Relaxed point defects in SSe3Mg4 (Cmmm)

Each is one defect in a periodic cell, named by the atoms that it adds and removes. Nearby atoms may have rearranged, and its site needn't be the most stable one. Unless it was free, the lattice is the bulk crystal's, which may come from another functional.

Se in place of one Mg atom (Mg23S6Se19, charge -4), relaxed in r2SCAN+rVV10:
48
Lattice="-5.3904 3.8125 -7.6241 5.3904 3.8125 -7.6241 0 -7.625 -7.6241" pbc="T T T"
Se -0.289 0.895 -21
S 0.245 -0.284 -18.33
Se -2.684 -1.824 -17.219
Mg 0.023 1.842 -17.059
Se 2.781 -2.02 -17.021
Mg 0.04 -2.034 -16.826
Mg -2.875 -3.726 -15.257
Mg -2.713 0.007 -15.248
Mg 2.673 -0.011 -15.207
Se -0.008 3.833 -15.211
S -0.084 0.133 -15.096
Mg 3.37 -3.594 -15.028
Se -2.72 1.971 -13.368
Se 2.679 1.976 -13.354
Se -2.657 -1.835 -13.333
Mg -0.192 -1.8 -13.257
Se 2.231 -1.734 -13.319
Mg -0.024 1.878 -13.284
Mg 0.034 6.001 -13.307
Mg 3.365 -3.544 -11.659
Se 5.367 -0.055 -11.519
Mg -2.72 -0.011 -11.476
Mg 2.636 0.016 -11.466
Se -0.007 3.836 -11.456
Mg -2.797 -3.757 -11.429
Se -0.136 -3.835 -11.417
Mg -2.768 3.872 -11.434
Mg 2.75 3.85 -11.411
S -0.053 0.061 -11.35
Mg 0.051 -5.727 -9.555
Mg 0.004 -1.853 -9.559
Se 2.71 -1.893 -9.564
Se -2.622 1.855 -9.632
Se 2.649 1.903 -9.578
Se -2.692 -1.853 -9.47
Mg -0.002 1.872 -9.543
Se -0.005 -3.681 -7.708
S 0.006 0.035 -7.666
Mg 2.664 0.061 -7.659
Mg -2.655 0.072 -7.645
Se -0.17 3.713 -7.587
Mg -0.012 -1.882 -5.778
Se 2.681 1.948 -5.755
Se -2.734 1.927 -5.718
Mg 0.008 1.898 -5.726
S -0.012 0.032 -4.074
Mg -0.006 -2.118 -2.162
S 0.208 -0.287 -0.793

Se in place of one Mg atom (Mg23S6Se19, charge +1, atomic moments summing to 0.7 μB), loosely relaxed in r2SCAN+rVV10:
48
Lattice="-5.3904 3.8125 -7.6241 5.3904 3.8125 -7.6241 0 -7.625 -7.6241" pbc="T T T"
S -0.013 0.001 -19.072
Se 2.68 -1.952 -17.169
Mg 0.019 -1.802 -17.209
Mg 0 1.869 -17.153
Se -2.68 -1.975 -17.115
S -0.006 -0.01 -15.259
Mg 2.658 0.009 -15.255
Mg -2.659 0.006 -15.227
Se 0.005 3.813 -15.249
Se 2.677 -1.919 -13.41
Se -2.696 1.921 -13.365
Mg 0.005 1.861 -13.358
Mg -5.37 -1.937 -13.345
Mg -0.003 -1.803 -13.296
Se 2.7 1.924 -13.332
Mg -0.008 5.753 -13.348
Se -2.682 -1.803 -13.224
Mg 2.737 -3.742 -11.499
Mg -2.724 3.773 -11.456
Mg -2.724 -3.789 -11.423
Se 0.017 -3.838 -11.438
Mg -2.658 -0.011 -11.44
S 0.053 -0.007 -11.44
Mg 2.666 -0.01 -11.438
Se 5.347 -0.009 -11.44
Mg 2.738 3.72 -11.377
Se 0.018 3.819 -11.443
Se -2.682 1.784 -9.656
Mg 0 1.789 -9.58
Mg -0.007 -5.77 -9.53
Se -2.69 -1.941 -9.514
Mg 0.004 -1.875 -9.523
Se 2.694 -1.945 -9.545
Mg -5.37 1.918 -9.535
Se 2.678 1.9 -9.469
Mg -2.658 -0.03 -7.652
Se 0.002 -3.83 -7.633
S -0.004 0.002 -7.616
Mg 2.661 -0.028 -7.623
S -5.356 3.802 -7.631
Se -2.54 3.805 -7.624
Se -0.102 3.81 -7.619
Mg 2.926 3.801 -7.628
Se -2.682 1.96 -5.769
Mg -0.001 -1.884 -5.725
Mg 0.025 1.783 -5.666
Se 2.687 1.934 -5.709
S -0.016 -0.019 -3.803

Se in place of one Mg atom (Mg23S6Se19, charge -1, atomic moments summing to 0.7 μB), relaxed in r2SCAN+rVV10:
48
Lattice="-5.3904 3.8125 -7.6241 5.3904 3.8125 -7.6241 0 -7.625 -7.6241" pbc="T T T"
Se -0.015 0.413 -21.182
S -0.003 0.033 -18.654
Se -2.685 -1.869 -17.166
Se 2.669 -1.867 -17.171
Mg -0.003 1.954 -17.101
Mg -0.007 -1.865 -17.039
Mg -2.707 -3.773 -15.276
Mg 2.692 -3.781 -15.285
Mg -2.717 0.004 -15.21
S 0.001 0.04 -15.17
Mg 2.704 0.006 -15.214
Se -0.006 3.848 -15.222
Se 2.593 -1.901 -13.353
Se -2.591 -1.895 -13.348
Mg -0.005 -1.821 -13.342
Mg -0.007 1.822 -13.296
Se -2.689 1.941 -13.326
Se 2.672 1.941 -13.325
Mg -0.015 5.507 -13.229
Se -0.001 -3.781 -11.469
Mg -2.711 -0.021 -11.46
Mg 2.7 -0.021 -11.46
Mg -2.771 -3.735 -11.417
Mg 2.761 -3.741 -11.416
S -0.003 0.014 -11.395
Mg -2.781 3.828 -11.413
Se -0.008 3.783 -11.37
Mg 2.762 3.83 -11.415
Mg -0.008 -5.527 -9.594
Se -2.689 -1.858 -9.494
Se 2.683 -1.861 -9.494
Mg -0.004 -1.84 -9.495
Mg -0.01 1.811 -9.511
Se -2.69 1.909 -9.532
Se 2.665 1.904 -9.535
Se -0.005 -3.713 -7.67
Mg -2.642 0.028 -7.609
S -0.01 0.043 -7.604
Mg 2.629 0.026 -7.61
Se -0.004 3.788 -7.636
Mg -0.008 -1.902 -5.717
Se -2.71 1.939 -5.71
Mg -0.009 1.86 -5.714
Se 2.688 1.931 -5.71
S -0.012 0.017 -3.905
Se -0.005 -3.799 -3.812
Mg -0.012 -1.97 -2.037
S -0.021 0.092 -0.591

Se in place of one Mg atom (Mg23S6Se19, charge -3, atomic moments summing to 0.7 μB), loosely relaxed in r2SCAN+rVV10:
48
Lattice="-5.3904 3.8125 -7.6241 5.3904 3.8125 -7.6241 0 -7.625 -7.6241" pbc="T T T"
Se -0.204 0.493 -21.077
S 0.187 -0.089 -18.407
Se -2.654 -1.797 -17.242
Se 2.74 -1.942 -17.076
Mg 0.015 1.916 -17.047
Mg 0.029 -1.933 -16.919
Mg -2.836 -3.724 -15.254
Mg -2.71 0.012 -15.239
Mg 2.675 0.007 -15.206
Se -0.011 3.862 -15.23
Mg 3.163 -3.686 -15.106
S -0.049 0.118 -15.099
Se -2.596 -1.835 -13.342
Mg -0.1 -1.78 -13.286
Se 2.365 -1.763 -13.316
Mg -0.015 1.858 -13.27
Se -2.703 1.957 -13.348
Se 2.675 1.974 -13.333
Mg 0.009 5.643 -13.273
Mg 3.161 -3.659 -11.609
Mg -2.707 -0.012 -11.463
Se 5.369 -0.028 -11.459
Se -0.085 -3.803 -11.443
Mg -2.786 -3.734 -11.44
Mg 2.658 0.018 -11.45
S -0.027 0.071 -11.352
Se -0.01 3.826 -11.41
Mg -2.803 3.858 -11.421
Mg 2.767 3.858 -11.409
Mg 0.038 -5.605 -9.604
Se -2.644 1.886 -9.6
Mg 0.007 -1.856 -9.532
Se 2.7 -1.862 -9.532
Se -2.672 -1.843 -9.464
Mg -0.002 1.86 -9.509
Se 2.668 1.932 -9.538
Se -0.009 -3.717 -7.686
S -0.006 0.029 -7.659
Mg 2.63 0.04 -7.642
Mg -2.635 0.064 -7.629
Se -0.103 3.774 -7.627
Mg -0.01 -1.907 -5.768
Mg -0.02 1.886 -5.751
Se -2.707 1.932 -5.718
Se 2.624 1.901 -5.741
S -0.025 0 -4.058
Mg -0.002 -2.002 -2.134
S 0.189 -0.07 -0.796

Mg in place of one S atom (Mg25S5Se18, charge +2), loosely relaxed in r2SCAN+rVV10:
48
Lattice="-5.3904 3.8125 -7.6241 5.3904 3.8125 -7.6241 0 -7.625 -7.6241" pbc="T T T"
Mg 0.001 1.781 -21.077
S 0.014 -0.028 -19.028
Se -2.724 -1.9 -17.172
Se 2.699 -1.887 -17.148
Mg -0.041 -1.807 -17.088
Mg 0.022 1.85 -17.143
Mg -2.84 -3.782 -15.251
Mg 2.234 -3.607 -15.252
Mg -2.655 0.029 -15.251
S -0.002 0.04 -15.219
Mg 2.68 0.047 -15.245
Se 0.027 3.983 -15.221
Se -2.716 -1.894 -13.363
Se 2.682 -1.891 -13.373
Mg -0.036 -1.819 -13.318
Mg 0.017 1.842 -13.306
Se -2.675 1.937 -13.323
Se 2.714 1.933 -13.315
Mg 0.147 5.541 -12.829
Se 5.374 -0.15 -11.589
Se 0.014 -3.786 -11.481
Mg -2.621 -0.013 -11.454
Mg 2.646 -0.001 -11.453
Mg -2.719 -3.755 -11.428
Mg 2.741 -3.758 -11.422
S 0.031 -0.001 -11.395
Mg -2.696 3.819 -11.417
Mg 2.796 3.829 -11.424
Se 0.027 3.669 -11.276
Mg 0.004 -5.666 -9.636
Se -2.691 -1.865 -9.514
Mg 0.021 -1.876 -9.543
Se 2.732 -1.858 -9.522
Mg -0.026 1.769 -9.47
Se -2.743 1.906 -9.526
Se 2.874 2.022 -9.442
Se 0.014 -3.84 -7.676
Mg -2.648 0.023 -7.599
S 0.047 0.028 -7.619
Mg 2.688 -0.006 -7.6
Mg 4.825 2.891 -7.626
Se -0.189 3.789 -7.613
Mg 0.018 -1.883 -5.829
Se 2.84 2.026 -5.776
Se -2.704 1.93 -5.688
Mg 0.006 1.865 -5.713
S 0.052 0.038 -3.836
Mg 0.133 -2.089 -2.433

Mg in place of one S atom (Mg25S5Se18, charge +4), loosely relaxed in r2SCAN+rVV10:
48
Lattice="-5.3904 3.8125 -7.6241 5.3904 3.8125 -7.6241 0 -7.625 -7.6241" pbc="T T T"
Mg 0.049 1.711 -19.845
S -0.009 -0.387 -18.861
Se 2.996 -2.042 -17.075
Se -3.104 -2.07 -16.996
Mg 0.136 -1.969 -17.031
Mg -0.004 1.923 -16.779
Mg 2.723 0.043 -15.307
Mg -2.716 0.08 -15.337
Se 0.011 -3.763 -15.214
S 0.001 -0.097 -15.234
Se -0.007 3.938 -15.173
Se 3.281 -2.127 -13.558
Se -3.108 -2.063 -13.471
Mg -0.163 -1.759 -13.427
Se -2.649 1.854 -13.392
Se 2.634 1.857 -13.385
Mg -0.006 1.877 -13.287
Mg -0.004 5.455 -13.041
Se 0.018 -3.615 -11.683
Mg 2.739 -3.895 -11.457
Mg -2.707 0.041 -11.466
S 0.001 -0.043 -11.532
Mg 2.69 0.041 -11.473
Mg 2.727 3.708 -11.458
Mg -2.718 -3.92 -11.418
Mg -2.752 3.709 -11.444
Se -0.016 3.694 -11.256
Mg -0.036 -5.655 -10.374
Se -2.823 -1.925 -9.66
Se 2.814 -1.929 -9.674
Mg -0.003 -1.756 -9.711
Mg 0 1.765 -9.538
Se -2.756 1.886 -9.5
Se 2.759 1.899 -9.486
Se -0.021 -3.424 -7.825
Mg -2.656 -0.065 -7.655
S -0.001 0.031 -7.728
Mg 2.648 -0.061 -7.649
Mg -2.483 3.633 -7.609
Mg 2.518 3.638 -7.592
Mg 0.127 -5.773 -7.455
Mg 0.002 1.761 -5.885
Mg -0.007 -1.825 -5.819
Se 2.719 1.842 -5.677
Se -2.729 1.861 -5.703
S -0.008 -0.088 -3.973
Se -0.018 -3.654 -3.851
Mg 0.005 -2.018 -2.027

Mg in place of one S atom (Mg25S5Se18, charge -2, atomic moments summing to 0.6 μB), loosely relaxed in r2SCAN+rVV10:
48
Lattice="-5.3904 3.8125 -7.6241 5.3904 3.8125 -7.6241 0 -7.625 -7.6241" pbc="T T T"
Mg -0.079 1.759 -20.936
S 0.006 0.052 -18.9
Se 2.657 -1.89 -17.174
Se -2.611 -1.843 -17.221
Mg 0.022 -1.817 -17.132
Mg -0.011 1.851 -17.075
Mg -0.025 7.492 -15.286
Mg -2.686 -0.036 -15.246
S -0.012 -0.038 -15.189
Mg 2.676 -0.035 -15.246
Se -0.005 3.754 -15.246
Mg 2.645 -3.773 -15.131
Se -2.691 1.89 -13.365
Mg -0.002 1.85 -13.363
Se 2.682 1.901 -13.363
Se -2.666 -1.893 -13.315
Mg -0.044 -1.847 -13.291
Se 2.571 -1.844 -13.259
Mg -0.068 5.823 -13.145
Mg -2.619 -0.03 -11.458
Se 5.384 -0.042 -11.471
Mg -2.766 -3.807 -11.437
Se -0.02 -3.845 -11.409
Mg 2.746 -3.783 -11.446
S -0.006 -0.014 -11.437
Mg 2.609 0.018 -11.412
Mg -2.776 3.778 -11.409
Se 0.008 3.81 -11.443
Mg 2.759 3.798 -11.422
Mg 0.057 -5.838 -9.605
Se -2.593 1.832 -9.607
Mg 0.026 1.812 -9.579
Se 2.651 1.877 -9.555
Se -2.694 -1.908 -9.504
Mg -0.01 -1.864 -9.518
Se 2.677 -1.898 -9.499
S -0.003 0.021 -7.681
Mg -2.688 3.812 -7.713
Se -0.007 -3.779 -7.641
Mg -2.698 0.037 -7.617
Mg 2.687 0.039 -7.615
Se -0.013 3.801 -7.621
Mg -0.003 -1.867 -5.815
Mg -0.036 1.798 -5.726
Se -2.671 1.882 -5.683
Se 2.597 1.837 -5.635
S -0.021 -0.082 -3.979
Mg 0.064 -1.89 -2.099

Mg in place of one S atom (Mg25S5Se18, charge -4), loosely relaxed in r2SCAN+rVV10:
48
Lattice="-5.3904 3.8125 -7.6241 5.3904 3.8125 -7.6241 0 -7.625 -7.6241" pbc="T T T"
Mg -0.005 1.675 -21.078
S 0.006 0.083 -18.883
Se -2.621 -1.801 -17.235
Se 2.577 -1.814 -17.231
Mg -0.024 -1.819 -17.133
Mg -0.003 1.839 -17.09
Mg 2.639 -3.711 -15.252
Mg -2.683 -0.033 -15.25
Mg 2.679 -0.034 -15.251
Se -0.002 3.666 -15.263
Mg -2.882 -3.795 -15.233
S 0.003 -0.064 -15.192
Mg -0.002 1.829 -13.382
Se -2.681 1.897 -13.376
Se 2.684 1.898 -13.368
Mg -0.029 -1.874 -13.295
Se -2.626 -1.813 -13.255
Se 2.573 -1.845 -13.278
Mg 0.078 5.843 -13.162
Mg -2.76 -3.777 -11.468
Mg 2.773 -3.79 -11.488
Se 5.384 -0.06 -11.493
S -0.015 -0.013 -11.454
Se -0.007 3.798 -11.451
Se -0.007 -3.841 -11.381
Mg -2.634 0.015 -11.423
Mg 2.613 -0.01 -11.445
Mg -2.794 3.798 -11.394
Mg 2.787 3.779 -11.383
Mg 0.018 1.811 -9.567
Se 2.601 1.81 -9.619
Se -2.575 1.862 -9.584
Se -2.683 -1.899 -9.506
Se 2.68 -1.899 -9.497
Mg 0.002 -1.84 -9.518
Mg 0.002 -5.897 -9.416
S -0.018 0.036 -7.676
Mg 5.264 3.57 -7.657
Se -0.003 -3.678 -7.613
Mg -2.704 0.052 -7.616
Mg 2.708 0.063 -7.618
Se -0.05 3.797 -7.62
Mg 0.002 -1.845 -5.783
Mg 0.031 1.803 -5.701
Se -2.564 1.821 -5.632
Se 2.62 1.812 -5.63
S -0.013 -0.103 -3.981
Mg 0.052 -1.882 -2.1

Mg in place of one S atom (Mg25S5Se18, charge +3, atomic moments summing to 0.3 μB), loosely relaxed in r2SCAN+rVV10:
48
Lattice="-5.3904 3.8125 -7.6241 5.3904 3.8125 -7.6241 0 -7.625 -7.6241" pbc="T T T"
Mg 0.006 1.839 -19.944
S 0.008 -0.273 -18.914
Se -2.916 -2.017 -17.106
Se 2.893 -2.017 -17.124
Mg 0.013 -1.947 -17.09
Mg 0.001 1.917 -16.846
Mg -2.708 0.027 -15.323
Mg 2.702 0.004 -15.306
Se 0.006 -3.771 -15.236
S -0.002 -0.079 -15.234
Se 0.001 3.898 -15.168
Se -3.063 -2.029 -13.456
Se 3.108 -2.045 -13.468
Mg -0.082 -1.773 -13.423
Se -2.677 1.846 -13.389
Se 2.671 1.848 -13.388
Mg -0.002 1.862 -13.3
Mg 0.007 5.534 -13.108
Se 0.004 -3.64 -11.67
Mg 2.736 -3.883 -11.459
S 0.001 -0.054 -11.513
Mg 2.671 0.019 -11.464
Mg -2.732 3.731 -11.467
Mg 2.734 3.726 -11.469
Mg -2.732 -3.893 -11.442
Mg -2.678 0.03 -11.449
Se -0.002 3.712 -11.319
Mg -0.013 -5.617 -10.249
Se -2.774 -1.933 -9.625
Se 2.775 -1.936 -9.631
Mg 0 -1.822 -9.64
Mg 0.005 1.778 -9.539
Se -2.711 1.889 -9.509
Se 2.721 1.897 -9.504
Se -0.007 -3.675 -7.798
Mg -2.655 -0.059 -7.653
Mg 2.661 -0.055 -7.653
S 0.008 -0.02 -7.706
Mg -2.525 3.665 -7.634
Mg 2.55 3.683 -7.627
Mg 0.062 -6.161 -7.475
Mg 0.008 1.772 -5.86
Mg -0.003 -1.882 -5.807
Se -2.714 1.868 -5.725
Se 2.728 1.869 -5.722
S 0.005 -0.04 -3.942
Se -0.007 -3.621 -3.723
Mg 0.005 -1.852 -1.894

Mg in place of one S atom (Mg25S5Se18, charge +1, atomic moments summing to 0.3 μB), loosely relaxed in r2SCAN+rVV10:
48
Lattice="-5.3904 3.8125 -7.6241 5.3904 3.8125 -7.6241 0 -7.625 -7.6241" pbc="T T T"
S 0.007 -0.032 -18.998
Se -2.704 -1.901 -17.17
Se 2.714 -1.916 -17.119
Mg -0.014 -1.828 -17.1
Mg 0.006 1.87 -17.121
Mg -2.67 0.007 -15.243
S -0.009 0.031 -15.223
Mg 2.672 0.027 -15.234
Se 0.019 3.965 -15.214
Mg 2.31 -3.63 -15.117
Mg 5.32 -2.064 -13.426
Se -2.737 -1.921 -13.372
Mg -0.056 -1.815 -13.311
Se 2.618 -1.839 -13.289
Se -2.676 1.915 -13.335
Mg 0.019 1.864 -13.329
Se 2.712 1.935 -13.326
Mg 0.057 5.595 -12.931
Se 5.381 -0.122 -11.556
Se -0.009 -3.791 -11.464
Mg -2.606 -0.036 -11.469
Mg -2.738 -3.781 -11.426
Mg 2.73 -3.773 -11.418
S 0.034 -0.001 -11.406
Mg 2.654 0.038 -11.403
Mg -2.712 3.813 -11.43
Mg 2.779 3.82 -11.42
Se 0.037 3.712 -11.316
Mg -5.174 1.773 -9.993
Mg 0.03 -5.694 -9.655
Se -2.62 1.852 -9.579
Se -2.7 -1.89 -9.515
Mg 0.009 -1.869 -9.533
Se 2.718 -1.873 -9.505
Mg 0.046 1.791 -9.49
Se 2.844 2.01 -9.427
Mg 4.943 3.156 -7.772
Se 0.002 -3.855 -7.665
Mg -2.816 3.794 -7.694
Mg -2.654 0.026 -7.613
S 0.04 0.013 -7.634
Mg 2.693 0.009 -7.595
Se -0.148 3.8 -7.61
Mg 0.015 -1.88 -5.819
Mg -0.009 1.849 -5.723
Se -2.73 1.93 -5.703
Se 2.742 1.947 -5.702
S 0.021 0.018 -3.904

Mg in place of one S atom (Mg25S5Se18, charge -1, atomic moments summing to 0.3 μB), loosely relaxed in r2SCAN+rVV10:
48
Lattice="-5.3904 3.8125 -7.6241 5.3904 3.8125 -7.6241 0 -7.625 -7.6241" pbc="T T T"
Mg -0.018 1.831 -20.884
S -0.002 0.039 -18.933
Se -2.662 -1.869 -17.188
Se 2.649 -1.878 -17.185
Mg -0.005 -1.817 -17.122
Mg -0.008 1.858 -17.07
Mg -2.623 -3.797 -15.258
Mg -2.682 -0.009 -15.252
Mg -0.036 7.467 -15.274
Mg 2.565 -3.781 -15.232
S -0.011 -0.033 -15.211
Mg 2.679 -0.018 -15.247
Se -0.015 3.804 -15.237
Se -2.703 1.896 -13.352
Mg -0.007 1.853 -13.382
Se -2.677 -1.886 -13.33
Se 2.632 -1.878 -13.313
Mg -0.015 -1.834 -13.309
Se 2.687 1.898 -13.347
Mg 0.005 5.741 -13.059
Se 5.381 -0.052 -11.481
Mg -2.745 -3.801 -11.441
Se -0.009 -3.808 -11.438
Mg 2.732 -3.795 -11.445
Mg -2.623 -0.009 -11.441
S -0.01 -0.016 -11.442
Mg 2.606 -0.004 -11.435
Mg -2.757 3.788 -11.422
Se -0.008 3.76 -11.399
Mg 2.745 3.794 -11.421
Mg 0.004 -5.763 -9.655
Mg 0 1.786 -9.55
Se -2.652 1.864 -9.559
Se -2.701 -1.907 -9.522
Mg -0.007 -1.863 -9.506
Se 2.685 -1.901 -9.52
Se 2.662 1.876 -9.546
S -0.008 0.009 -7.654
Se 0 -3.818 -7.645
Mg -2.701 0.018 -7.618
Mg 2.688 0.021 -7.619
Se -0.024 3.799 -7.621
Mg -0.007 -1.864 -5.809
Mg -0.006 1.807 -5.718
Se -2.66 1.873 -5.681
Se 2.651 1.864 -5.682
S -0.013 -0.059 -3.928
Mg 0.02 -1.95 -2.162

Mg in place of one S atom (Mg25S5Se18, charge -3, atomic moments summing to 0.3 μB), relaxed in r2SCAN+rVV10:
48
Lattice="-5.3904 3.8125 -7.6241 5.3904 3.8125 -7.6241 0 -7.625 -7.6241" pbc="T T T"
Mg -0.056 1.649 -21.012
S -0.019 0.078 -18.852
Se -2.659 -1.85 -17.196
Se 2.573 -1.806 -17.245
Mg -0.044 -1.822 -17.113
Mg -0.004 1.875 -17.071
Mg -2.687 -0.031 -15.253
Se 0.009 3.766 -15.263
Mg 2.583 -3.642 -15.246
S -0.012 -0.034 -15.19
Mg 2.67 -0.029 -15.247
Se -2.682 1.896 -13.377
Mg -0.001 1.857 -13.383
Se 2.687 1.902 -13.367
Se -2.656 -1.853 -13.293
Mg -0.043 -1.864 -13.288
Se 2.564 -1.828 -13.255
Mg 0.132 5.866 -13.075
Mg -2.75 -3.762 -11.46
Mg 2.745 -3.803 -11.454
Se 5.387 -0.06 -11.494
Se -0.004 -3.846 -11.387
Mg -2.633 -0.006 -11.448
S -0.016 -0.011 -11.447
Mg 2.614 0.012 -11.425
Mg -2.756 3.811 -11.428
Se 0.003 3.799 -11.438
Mg 2.793 3.773 -11.393
Se -2.566 1.847 -9.606
Mg 0.037 1.806 -9.565
Se 2.641 1.846 -9.59
Mg -0.042 -5.945 -9.498
Se -2.686 -1.896 -9.506
Mg 0.002 -1.865 -9.513
Se 2.68 -1.898 -9.496
S 0.01 0.012 -7.675
Se -0.007 -3.78 -7.618
Mg -2.684 0.049 -7.619
Mg 2.708 0.057 -7.619
Mg 5.217 3.539 -7.65
Mg -2.884 3.769 -7.619
Se -0.062 3.801 -7.621
Mg 0.004 -1.881 -5.804
Mg 0.052 1.819 -5.72
Se 2.661 1.855 -5.666
Se -2.558 1.821 -5.627
S 0.016 -0.087 -4.017
Mg 0.115 -1.857 -2.171

Mg in place of one Se atom (Mg25S6Se17, charge +2), loosely relaxed in r2SCAN+rVV10:
48
Lattice="-5.3904 3.8125 -7.6241 5.3904 3.8125 -7.6241 0 -7.625 -7.6241" pbc="T T T"
S -0.004 0.119 -19.195
Mg 0.091 -1.415 -17.381
Se -2.579 -1.971 -17.058
Se 2.655 -1.895 -17.132
Mg 0.008 1.952 -17.14
S 0.019 0.017 -15.295
Mg 2.688 -3.814 -15.214
Mg -2.636 0.027 -15.231
Mg 2.669 0.032 -15.239
Se 0.023 3.844 -15.202
Mg -3.174 -3.815 -15.099
Se -2.671 -1.922 -13.372
Mg 0.016 -1.893 -13.405
Se 2.663 -1.899 -13.372
Mg 5.357 -1.87 -13.37
Mg 0.018 1.856 -13.363
Se -2.657 1.912 -13.297
Se 2.693 1.918 -13.305
Mg -0.039 5.755 -13.314
S -0.006 -0.119 -11.553
Se 0.032 -3.871 -11.478
Mg 2.698 -0.023 -11.452
Mg -2.675 -3.78 -11.443
Mg 2.728 -3.788 -11.449
Se -5.362 0.041 -11.413
Mg -2.665 -0.015 -11.445
Mg -2.733 3.81 -11.414
Mg 2.739 3.807 -11.394
Se 0.013 3.837 -11.234
Mg 0.089 1.399 -9.733
Mg -0.016 -5.764 -9.544
Mg 0.01 -1.953 -9.549
Se -2.679 -1.888 -9.538
Se 2.702 -1.911 -9.533
Se 2.642 1.89 -9.496
Mg 5.366 1.948 -9.522
Se -2.561 1.967 -9.411
Mg -0.443 3.809 -8.354
S 5.241 3.815 -7.66
Se 0.016 -3.819 -7.629
Mg -2.639 -0.019 -7.589
S 0.015 -0.005 -7.605
Mg 2.681 -0.017 -7.595
Mg 0.017 -1.866 -5.71
Se -2.685 1.926 -5.702
Se 2.67 1.909 -5.694
Mg 0.008 1.756 -5.642
S 0.013 -0.024 -3.768

Mg in place of one Se atom (Mg25S6Se17, charge +4), loosely relaxed in r2SCAN+rVV10:
48
Lattice="-5.3904 3.8125 -7.6241 5.3904 3.8125 -7.6241 0 -7.625 -7.6241" pbc="T T T"
S -0.001 0.204 -19.23
Mg 0.064 -1.046 -17.264
Se 2.432 -1.964 -17.074
Mg 0.009 2.077 -17.107
Se -2.289 -2.043 -17.022
Se 0.002 3.947 -15.286
Mg -2.623 0.039 -15.198
S 0.009 0.138 -15.174
Mg 2.665 0.058 -15.206
Mg -2.981 -3.801 -15.12
Mg 2.929 -3.793 -15.138
Se -2.605 -1.923 -13.363
Se 2.605 -1.917 -13.393
Mg -0.007 5.894 -13.388
Se -2.686 1.879 -13.263
Mg 0.01 1.887 -13.335
Se 2.71 1.882 -13.264
Mg -0.002 -1.75 -13.218
Se 0.027 3.946 -11.763
Se 0.025 -3.935 -11.461
Mg 2.749 -3.753 -11.452
S 0.015 -0.1 -11.48
Mg -2.708 3.821 -11.487
Mg 2.679 3.824 -11.465
Mg -2.705 -3.763 -11.441
Mg -2.631 -0.022 -11.432
Mg 2.633 -0.032 -11.444
Mg 0.012 -2.162 -9.555
Mg -0.118 -5.8 -9.524
Se -2.656 -1.878 -9.506
Se 2.68 -1.888 -9.51
Mg 5.309 1.961 -9.494
Mg 0.008 0.898 -9.409
Se -2.288 2.015 -9.381
Se 2.247 2.076 -9.359
Mg -0.22 3.716 -9.397
Se 0.033 -3.936 -7.656
Mg -2.664 -0.038 -7.507
Mg 2.675 -0.033 -7.51
S 0.016 -0.172 -7.354
Mg -0.001 -5.641 -5.712
Mg 0.012 -1.982 -5.669
Se -2.582 1.97 -5.718
Se 2.6 1.967 -5.703
Mg 0.006 1.577 -5.481
Se -0.007 -3.732 -3.758
S 0.005 -0.056 -3.609
S -0.015 0.004 -0.042

Mg in place of one Se atom (Mg25S6Se17, charge -2), relaxed in r2SCAN+rVV10:
48
Lattice="-5.3904 3.8125 -7.6241 5.3904 3.8125 -7.6241 0 -7.625 -7.6241" pbc="T T T"
S -0.003 0.03 -19.059
Se -2.74 -1.822 -17.194
Se 2.798 -1.787 -17.212
Mg 0 1.953 -17.157
Mg 0.089 -1.553 -17.052
Mg -2.654 0.008 -15.249
Mg 2.689 0.022 -15.236
S 0.001 0.264 -15.221
Se -0.008 3.85 -15.199
Mg -2.865 -3.831 -15.146
Mg -0.023 -1.818 -13.636
Mg 5.369 -1.94 -13.376
Se 2.741 -1.856 -13.335
Se -2.783 -1.827 -13.299
Se -2.685 1.923 -13.329
Se 2.695 1.916 -13.325
Mg -0.028 5.73 -13.254
Mg 0.004 1.957 -13.234
Se 0.012 -3.77 -11.675
Mg -2.672 -3.801 -11.519
Mg 2.693 -3.814 -11.492
S 0.007 -0.036 -11.469
Mg 2.667 -0.016 -11.456
Mg -2.698 -0.005 -11.44
Se 5.368 0.002 -11.443
Mg -2.722 3.818 -11.361
Mg 2.691 3.802 -11.335
Se -0.025 3.768 -11.131
Mg 0.024 -5.724 -9.634
Mg -0.001 -1.973 -9.634
Se -2.752 1.813 -9.575
Se 2.776 1.824 -9.564
Se -2.696 -1.92 -9.536
Se 2.696 -1.915 -9.545
Mg 0.053 1.539 -9.455
Mg -0.182 3.802 -7.951
Se 0.019 -3.835 -7.661
S -0.001 -0.257 -7.646
Mg -2.667 -0.007 -7.627
Mg 2.67 -0.014 -7.617
Mg 2.597 3.81 -7.646
S 5.357 3.81 -7.631
Mg -0.036 1.815 -5.968
Mg 0.007 -1.9 -5.692
Se 2.737 1.841 -5.687
Se -2.791 1.78 -5.632
S 0.01 0.002 -3.84
Mg 0.009 -1.853 -1.91
